Relaxed structures: P42/n Zr3Ge(110) on Im-3m W(110)

1 cell of Zr3Ge(110) on 12 of W(110), with [001] along [1-1-1]; the film is strained by +0.2% and −1.2% in the plane and +0.5% along its normal. The learned potential PET-MAD placed the film on the substrate, for up to three pairs of terminations. DFT then relaxed up to 6 Å on each side of the interface, with the rest of the substrate held and the rest of the film rigid, and the same atoms of each slab alone.

The interface (16 Ge, 72 W and 48 Zr atoms), relaxed in r2SCAN+rVV10:
136
Lattice="5.4713 0 0 0 15.4751 0 0 0 40.96" pbc="T T F"
W 0.913 1.292 6.784
W 3.648 1.292 6.784
W 0.001 3.872 6.784
W 2.737 3.872 6.784
W 1.825 6.451 6.784
W 4.56 6.451 6.784
W 0.913 9.03 6.784
W 3.648 9.03 6.784
W 0.001 11.609 6.784
W 2.737 11.609 6.784
W 1.825 14.188 6.784
W 4.56 14.188 6.784
W 0.001 0.001 8.935
W 2.737 0.001 8.935
W 1.825 2.58 8.935
W 4.561 2.58 8.935
W 0.913 5.16 8.935
W 3.649 5.16 8.935
W 0.001 7.739 8.935
W 2.737 7.739 8.935
W 1.825 10.318 8.935
W 4.561 10.318 8.935
W 0.913 12.897 8.935
W 3.649 12.897 8.935
W 0.912 1.29 11.163
W 3.647 1.29 11.163
W 0 3.869 11.163
W 2.736 3.869 11.163
W 1.824 6.448 11.163
W 4.559 6.448 11.163
W 0.912 9.027 11.163
W 3.647 9.027 11.163
W 0 11.606 11.163
W 2.736 11.606 11.163
W 1.824 14.185 11.163
W 4.559 14.185 11.163
W 2.733 0.002 13.409
W 5.467 0.003 13.394
W 1.821 2.58 13.394
W 4.557 2.574 13.401
W 0.911 5.16 13.39
W 3.645 5.166 13.4
W 0.003 7.74 13.41
W 2.737 7.741 13.396
W 1.828 10.31 13.4
W 4.562 10.315 13.391
W 0.909 12.902 13.398
W 3.646 12.895 13.392
W 0.912 1.286 15.648
W 3.62 1.285 15.644
W 2.731 3.864 15.605
W 5.463 3.87 15.604
W 1.816 6.457 15.64
W 4.571 6.46 15.634
W 0.904 9.019 15.645
W 3.661 9.021 15.648
W 0.002 11.595 15.601
W 2.738 11.606 15.602
W 1.832 14.199 15.633
W 4.549 14.194 15.633
W 5.435 0.004 17.804
W 1.749 2.542 17.832
W 4.504 2.584 17.827
W 3.669 5.143 17.805
W 0.972 5.199 17.774
W 2.757 7.751 17.819
W 1.8 10.314 17.829
W 4.513 10.291 17.842
W 0.942 12.849 17.791
W 3.73 12.936 17.774
W 0.007 7.758 18.149
W 2.689 0.009 18.154
Zr 5.422 4.379 20.065
Zr 2.802 12.182 20.082
Zr 2.382 6.278 20.229
Zr 0.296 14.018 20.238
Zr 2.805 3.148 20.326
Zr 0.28 1.382 20.38
Zr 2.909 9.136 20.399
Zr 0.117 10.867 20.355
Zr 2.985 15.292 21.548
Zr 5.351 7.569 21.567
Ge 3.951 5.143 22.252
Ge 4.332 12.852 22.261
Ge 1.648 1.951 22.808
Zr 1.261 4.752 22.828
Ge 1.253 9.683 22.785
Zr 1.561 12.47 22.842
Zr 4.316 2.553 23.202
Zr 4.045 10.269 23.211
Zr 2.77 7.467 23.308
Zr 0.095 15.2 23.285
Zr 2.768 0.245 24.934
Zr 0.11 7.981 24.936
Zr 4.33 5.124 25.008
Zr 4.02 12.865 25.009
Zr 1.283 2.978 25.435
Ge 1.643 5.749 25.403
Zr 1.595 10.716 25.437
Ge 1.235 13.486 25.402
Ge 3.974 2.566 26.064
Ge 4.377 10.305 26.064
Zr 5.355 0.147 26.578
Zr 2.995 7.887 26.579
Zr 2.852 4.67 27.782
Zr 0.026 12.409 27.781
Zr 0.257 6.265 27.86
Zr 2.626 14 27.857
Zr 2.62 1.445 28.258
Zr 0.029 3.041 28.337
Zr 0.255 9.185 28.261
Zr 2.851 10.779 28.337
Zr 3.002 7.537 29.513
Zr 5.348 15.274 29.512
Ge 4.381 5.107 30.075
Ge 3.969 12.847 30.075
Ge 1.212 1.953 30.708
Zr 1.602 4.711 30.694
Ge 1.67 9.692 30.709
Zr 1.276 12.451 30.694
Zr 3.994 2.549 31.096
Zr 4.359 10.286 31.096
Zr 0.121 7.447 31.191
Zr 2.757 15.183 31.189
Zr 0.069 0.239 32.736
Zr 2.809 7.975 32.735
Zr 4.136 5.106 32.916
Zr 4.211 12.845 32.916
Zr 1.467 2.95 33.326
Ge 1.356 5.721 33.324
Zr 1.408 10.686 33.327
Ge 1.52 13.457 33.324
Ge 4.24 2.551 33.92
Ge 4.107 10.291 33.919
Zr 2.887 0.221 34.198
Zr 5.456 7.959 34.196

The strained slab of P42/n Zr3Ge(110) alone (16 Ge and 48 Zr atoms), relaxed in r2SCAN+rVV10:
64
Lattice="5.4713 0 0 0 15.4751 0 0 0 28" pbc="T T F"
Zr 5.409 4.548 6.855
Zr 2.917 12.282 6.856
Zr 2.356 6.257 7.191
Zr 0.5 13.995 7.191
Zr 2.716 3.162 7.373
Zr 0.141 10.9 7.373
Zr 0.022 1.567 7.5
Zr 2.834 9.307 7.501
Zr 5.341 7.59 8.522
Zr 2.986 15.327 8.521
Ge 3.937 5.152 9.133
Ge 4.391 12.889 9.133
Zr 1.227 4.772 9.715
Zr 1.63 12.509 9.715
Ge 1.616 1.987 9.767
Ge 1.241 9.724 9.769
Zr 4.283 2.595 10.154
Zr 2.755 7.482 10.235
Zr 4.046 10.333 10.155
Zr 0.102 15.22 10.234
Zr 2.757 0.271 11.86
Zr 4.32 5.149 11.934
Zr 0.099 8.007 11.862
Zr 4.009 12.89 11.934
Ge 1.633 5.774 12.329
Ge 1.224 13.511 12.328
Zr 1.273 3.004 12.361
Zr 1.585 10.741 12.362
Ge 3.963 2.591 12.99
Ge 4.367 10.331 12.99
Zr 5.344 0.172 13.504
Zr 2.985 7.912 13.505
Zr 2.842 4.695 14.708
Zr 0.016 12.434 14.707
Zr 0.247 6.291 14.786
Zr 2.616 14.025 14.783
Zr 2.609 1.471 15.184
Zr 0.244 9.211 15.186
Zr 0.019 3.067 15.263
Zr 2.841 10.804 15.263
Zr 2.992 7.562 16.439
Zr 5.337 15.3 16.438
Ge 4.371 5.133 17.001
Ge 3.959 12.872 17.001
Ge 1.202 1.979 17.634
Zr 1.591 4.736 17.62
Ge 1.66 9.718 17.635
Zr 1.265 12.476 17.62
Zr 3.983 2.574 18.022
Zr 4.348 10.312 18.022
Zr 0.111 7.473 18.116
Zr 2.747 15.209 18.115
Zr 0.058 0.265 19.662
Zr 2.798 8 19.661
Zr 4.126 5.132 19.842
Zr 4.2 12.871 19.842
Ge 1.509 13.482 20.25
Zr 1.456 2.975 20.252
Ge 1.345 5.746 20.25
Zr 1.398 10.711 20.253
Ge 4.23 2.577 20.846
Ge 4.096 10.316 20.845
Zr 2.877 0.246 21.124
Zr 5.445 7.985 21.122

The interface (16 Ge, 72 W and 48 Zr atoms), relaxed in r2SCAN+rVV10:
136
Lattice="5.4713 0 0 0 15.4751 0 0 0 40.32" pbc="T T F"
W 0.913 1.292 6.699
W 3.648 1.292 6.699
W 0.001 3.872 6.699
W 2.737 3.872 6.699
W 1.825 6.451 6.699
W 4.56 6.451 6.699
W 0.913 9.03 6.699
W 3.648 9.03 6.699
W 0.001 11.609 6.699
W 2.737 11.609 6.699
W 1.825 14.188 6.699
W 4.56 14.188 6.699
W 0.001 0.001 8.85
W 2.737 0.001 8.85
W 1.825 2.58 8.85
W 4.561 2.58 8.85
W 0.913 5.16 8.85
W 3.649 5.16 8.85
W 0.001 7.739 8.85
W 2.737 7.739 8.85
W 1.825 10.318 8.85
W 4.561 10.318 8.85
W 0.913 12.897 8.85
W 3.649 12.897 8.85
W 0.912 1.29 11.078
W 3.647 1.29 11.078
W 0 3.869 11.078
W 2.736 3.869 11.078
W 1.824 6.448 11.078
W 4.559 6.448 11.078
W 0.912 9.027 11.078
W 3.647 9.027 11.078
W 0 11.606 11.078
W 2.736 11.606 11.078
W 1.824 14.185 11.078
W 4.559 14.185 11.078
W 1.823 2.578 13.317
W 4.559 2.579 13.315
W 0.913 5.155 13.317
W 3.65 5.154 13.314
W 0.003 7.734 13.309
W 2.738 7.735 13.312
W 1.823 10.318 13.311
W 4.559 10.32 13.31
W 0.911 12.895 13.32
W 3.647 12.898 13.315
W 0 15.473 13.318
W 2.734 15.473 13.316
W 3.646 1.292 15.528
W 1.836 6.436 15.537
W 0.916 9.027 15.534
W 3.657 9.033 15.517
W 5.461 11.606 15.549
W 1.829 14.175 15.549
W 0.907 1.287 15.557
W 2.727 3.87 15.567
W 5.462 3.863 15.553
W 4.572 6.435 15.554
W 2.729 11.61 15.563
W 4.562 14.174 15.563
W 2.767 0.021 17.702
W 4.53 2.56 17.73
W 0.031 7.725 17.748
W 2.804 7.772 17.686
W 4.534 10.302 17.749
W 1.785 2.592 17.812
W 0.914 5.131 17.79
W 3.642 5.148 17.831
W 1.839 10.342 17.755
W 0.879 12.87 17.8
W 3.62 12.871 17.832
W 0.034 15.469 17.794
Ge 2.109 6.557 19.766
Ge 1.946 14.321 19.775
Ge 5.178 3.742 19.915
Zr 0.953 9.033 20.01
Ge 5.115 11.46 20.014
Zr 3.562 1.28 20.097
Zr 4.717 14.07 20.24
Zr 4.858 6.346 20.268
Zr 3.628 9.033 20.437
Zr 0.846 1.319 20.539
Zr 2.392 4.047 20.538
Zr 2.355 11.783 20.553
Zr 1.986 6.757 22.462
Zr 2.325 14.472 22.485
Zr 5.029 4.458 22.713
Zr 0.707 9.582 22.688
Zr 3.541 1.847 22.79
Zr 4.772 12.262 22.795
Ge 5.096 15.068 22.809
Ge 4.678 7.281 22.872
Ge 2.322 4.229 23.476
Ge 1.99 11.936 23.472
Zr 0.96 1.736 24.026
Zr 3.342 9.48 24.011
Zr 3.461 6.252 25.231
Zr 0.816 13.988 25.232
Zr 3.692 0.108 25.31
Zr 0.589 7.843 25.307
Zr 3.689 3.029 25.711
Zr 0.583 10.764 25.708
Zr 0.814 4.622 25.787
Zr 3.464 12.36 25.787
Zr 0.956 1.403 26.989
Zr 3.318 9.14 26.985
Ge 1.937 6.728 27.504
Ge 2.338 14.461 27.504
Zr 4.717 6.313 28.129
Zr 5.028 14.048 28.128
Ge 5.077 3.542 28.165
Ge 4.67 11.277 28.166
Zr 3.543 1.309 28.636
Zr 2.291 4.164 28.559
Zr 0.736 9.049 28.636
Zr 1.981 11.903 28.56
Zr 0.724 1.848 30.294
Zr 2.253 6.711 30.349
Zr 3.549 9.584 30.292
Zr 2.022 14.451 30.344
Ge 5.068 7.346 30.724
Ge 4.677 15.082 30.724
Zr 4.659 4.565 30.757
Zr 5.09 12.305 30.758
Ge 1.893 4.169 31.38
Ge 2.383 11.91 31.382
Zr 3.355 1.757 31.984
Zr 0.917 9.498 31.98
Zr 0.811 0.074 32.965
Zr 3.458 7.819 32.961
Zr 0.687 6.149 33.123
Zr 3.586 13.893 33.125
Zr 0.302 3.107 33.355
Zr 3.977 10.848 33.356
Zr 3.38 4.839 33.613
Zr 0.889 12.57 33.616

The strained slab of P42/n Zr3Ge(110) alone (16 Ge and 48 Zr atoms), relaxed in r2SCAN+rVV10:
64
Lattice="5.4713 0 0 0 15.4751 0 0 0 28" pbc="T T F"
Zr 3.421 1.303 6.901
Zr 0.905 9.04 6.9
Ge 2.244 6.691 7.147
Ge 2.081 14.429 7.149
Ge 4.783 3.54 7.74
Ge 5.015 11.278 7.74
Zr 4.96 6.303 7.761
Zr 4.837 14.041 7.762
Zr 2.081 4.11 8.155
Zr 2.245 11.848 8.156
Zr 0.77 1.238 8.354
Zr 3.557 8.976 8.352
Zr 3.573 1.78 9.899
Zr 0.754 9.517 9.897
Zr 2.006 6.68 9.958
Zr 2.321 14.419 9.961
Zr 5.071 4.496 10.383
Ge 4.7 7.262 10.373
Zr 4.726 12.233 10.383
Ge 5.098 15 10.375
Ge 2.373 4.125 10.998
Ge 1.953 11.862 10.998
Zr 0.974 1.694 11.566
Zr 3.353 9.431 11.564
Zr 3.485 6.19 12.739
Zr 0.84 13.925 12.741
Zr 3.716 0.046 12.819
Zr 0.614 7.78 12.816
Zr 3.713 2.966 13.219
Zr 0.608 10.701 13.217
Zr 0.838 4.559 13.295
Zr 3.488 12.297 13.295
Zr 0.981 1.34 14.497
Zr 3.342 9.077 14.494
Ge 1.961 6.665 15.013
Ge 2.362 14.398 15.013
Zr 4.741 6.25 15.638
Zr 5.052 13.985 15.637
Ge 5.101 3.479 15.673
Ge 4.694 11.214 15.675
Zr 3.567 1.246 16.144
Zr 2.315 4.101 16.068
Zr 0.76 8.986 16.144
Zr 2.005 11.84 16.069
Zr 0.748 1.785 17.803
Zr 3.573 9.521 17.8
Zr 2.277 6.648 17.858
Zr 2.046 14.388 17.852
Ge 5.092 7.283 18.233
Ge 4.701 15.02 18.233
Zr 4.683 4.502 18.265
Zr 5.114 12.242 18.266
Ge 1.917 4.107 18.889
Ge 2.407 11.848 18.891
Zr 3.38 1.694 19.493
Zr 0.941 9.435 19.488
Zr 0.835 0.012 20.473
Zr 3.482 7.756 20.469
Zr 0.711 6.086 20.631
Zr 3.61 13.83 20.633
Zr 0.326 3.045 20.863
Zr 4.001 10.786 20.865
Zr 3.404 4.776 21.121
Zr 0.913 12.508 21.125

The interface (16 Ge, 72 W and 48 Zr atoms), relaxed in r2SCAN+rVV10:
136
Lattice="5.4713 0 0 0 15.4751 0 0 0 40.32" pbc="T T F"
W 0.913 1.292 6.686
W 3.648 1.292 6.686
W 0.001 3.872 6.686
W 2.737 3.872 6.686
W 1.825 6.451 6.686
W 4.56 6.451 6.686
W 0.913 9.03 6.686
W 3.648 9.03 6.686
W 0.001 11.609 6.686
W 2.737 11.609 6.686
W 1.825 14.188 6.686
W 4.56 14.188 6.686
W 0.001 0.001 8.837
W 2.737 0.001 8.837
W 1.825 2.58 8.837
W 4.561 2.58 8.837
W 0.913 5.16 8.837
W 3.649 5.16 8.837
W 0.001 7.739 8.837
W 2.737 7.739 8.837
W 1.825 10.318 8.837
W 4.561 10.318 8.837
W 0.913 12.897 8.837
W 3.649 12.897 8.837
W 0.912 1.29 11.065
W 3.647 1.29 11.065
W 0 3.869 11.065
W 2.736 3.869 11.065
W 1.824 6.448 11.065
W 4.559 6.448 11.065
W 0.912 9.027 11.065
W 3.647 9.027 11.065
W 0 11.606 11.065
W 2.736 11.606 11.065
W 1.824 14.185 11.065
W 4.559 14.185 11.065
W 0.001 0.004 13.309
W 2.735 -0.001 13.293
W 1.823 2.577 13.307
W 4.558 2.575 13.293
W 0.909 5.162 13.293
W 3.643 5.152 13.297
W 2.734 7.742 13.301
W 5.468 7.746 13.305
W 1.824 10.318 13.31
W 4.558 10.314 13.305
W 0.911 12.893 13.296
W 3.648 12.892 13.307
W 0.921 1.29 15.54
W 3.636 1.293 15.549
W 0 3.856 15.526
W 2.713 3.857 15.522
W 4.544 6.449 15.507
W 1.817 6.454 15.521
W 0.928 9.036 15.546
W 0.007 11.604 15.543
W 2.716 11.593 15.548
W 1.829 14.19 15.53
W 4.558 14.188 15.513
W 3.628 9.023 15.558
W 4.563 2.557 17.696
W 0.838 5.111 17.698
W 3.601 5.16 17.67
W 5.457 7.676 17.674
W 4.55 10.263 17.715
W 0.857 12.882 17.718
W 3.65 12.923 17.712
W 2.724 15.452 17.729
W 0.03 0.006 17.762
W 2.732 7.742 17.832
W 1.852 10.345 17.944
W 1.828 2.609 17.972
Ge 4.48 6.506 19.882
Zr 3.607 1.168 20.049
Zr 1.787 5.992 20.032
Zr 2.159 13.663 20.021
Ge 4.895 14.168 19.964
Zr 4.845 3.822 20.128
Zr 0.561 8.833 20.076
Zr 4.736 11.511 20.141
Ge 2.121 3.344 20.735
Ge 1.936 11.071 20.773
Zr 0.847 0.894 20.969
Zr 3.264 8.677 21.134
Zr 3.347 5.368 22.493
Zr 0.667 13.088 22.501
Zr 3.636 14.745 22.634
Zr 0.331 7.017 22.671
Zr 3.41 2.207 23.042
Zr 0.621 3.776 23.013
Zr 0.586 9.941 23.04
Zr 3.392 11.528 23.042
Zr 0.801 0.552 24.207
Zr 3.195 8.28 24.236
Ge 1.801 5.866 24.753
Ge 2.202 13.599 24.753
Ge 4.941 2.68 25.413
Zr 4.581 5.451 25.378
Ge 4.534 10.415 25.415
Zr 4.892 13.186 25.377
Zr 2.155 3.302 25.808
Zr 1.845 11.041 25.809
Zr 3.407 0.447 25.885
Zr 0.6 8.187 25.885
Zr 0.595 0.964 27.503
Zr 3.408 8.701 27.505
Zr 2.158 5.843 27.577
Zr 1.847 13.584 27.578
Zr 4.582 3.697 28.004
Ge 4.942 6.468 27.972
Zr 4.894 11.435 28.006
Ge 4.533 14.205 27.971
Ge 1.801 3.285 28.633
Ge 2.205 11.024 28.633
Zr 3.2 0.878 29.124
Zr 0.801 8.618 29.124
Zr 0.678 5.368 30.358
Zr 3.323 13.108 30.356
Zr 3.567 6.993 30.48
Zr 0.443 14.727 30.476
Zr 0.548 2.128 30.846
Zr 3.459 9.871 30.846
Zr 3.344 3.789 30.897
Zr 0.661 11.528 30.897
Zr 3.259 0.575 32.078
Zr 0.76 8.318 32.077
Ge 2.166 5.887 32.695
Ge 1.841 13.621 32.695
Zr 4.885 5.492 33.079
Zr 4.593 13.224 33.083
Ge 4.626 2.741 33.33
Ge 4.856 10.476 33.331
Zr 1.929 3.251 33.474
Zr 2.08 10.981 33.472
Zr 0.558 0.412 33.616
Zr 3.453 8.152 33.619

The strained slab of P42/n Zr3Ge(110) alone (16 Ge and 48 Zr atoms), relaxed in r2SCAN+rVV10:
64
Lattice="5.4713 0 0 0 15.4751 0 0 0 26.88" pbc="T T F"
Zr 3.429 1.058 6.626
Zr 0.517 8.794 6.626
Zr 1.829 5.944 6.705
Zr 2.116 13.682 6.705
Ge 4.558 6.47 6.779
Ge 4.859 14.208 6.779
Zr 4.82 3.725 6.994
Zr 4.595 11.463 6.993
Ge 2.106 3.324 7.438
Ge 1.838 11.062 7.437
Zr 0.765 0.862 8.048
Zr 3.183 8.601 8.048
Zr 3.34 5.37 9.23
Zr 0.604 13.108 9.229
Zr 0.48 7.052 9.32
Zr 3.464 14.788 9.32
Zr 3.511 2.189 9.685
Zr 0.43 9.928 9.684
Zr 0.646 3.813 9.777
Zr 3.297 11.549 9.777
Zr 0.761 0.542 11.004
Zr 3.184 8.28 11.003
Ge 1.771 5.881 11.5
Ge 2.172 13.614 11.5
Zr 4.552 5.465 12.125
Zr 4.862 13.2 12.124
Ge 4.911 2.695 12.16
Ge 4.505 10.43 12.162
Zr 3.377 0.462 12.632
Zr 2.126 3.317 12.555
Zr 0.571 8.201 12.631
Zr 1.815 11.056 12.556
Zr 0.566 0.979 14.25
Zr 2.128 5.857 14.323
Zr 3.379 8.715 14.251
Zr 1.818 13.599 14.324
Ge 4.912 6.482 14.719
Ge 4.504 14.219 14.717
Zr 4.552 3.712 14.751
Zr 4.864 11.45 14.752
Ge 1.772 3.3 15.379
Ge 2.175 11.039 15.379
Zr 3.171 0.893 15.87
Zr 0.771 8.633 15.871
Zr 0.648 5.383 17.104
Zr 3.293 13.123 17.103
Zr 3.538 7.008 17.226
Zr 0.413 14.742 17.223
Zr 0.519 2.143 17.593
Zr 3.315 3.804 17.644
Zr 3.429 9.886 17.592
Zr 0.631 11.543 17.643
Zr 3.229 0.59 18.825
Zr 0.73 8.333 18.824
Ge 2.137 5.901 19.442
Ge 1.812 13.636 19.441
Zr 4.856 5.507 19.825
Zr 4.563 13.239 19.829
Ge 4.596 2.756 20.077
Ge 4.827 10.491 20.078
Zr 1.9 3.266 20.221
Zr 2.051 10.996 20.219
Zr 0.529 0.427 20.362
Zr 3.424 8.166 20.366
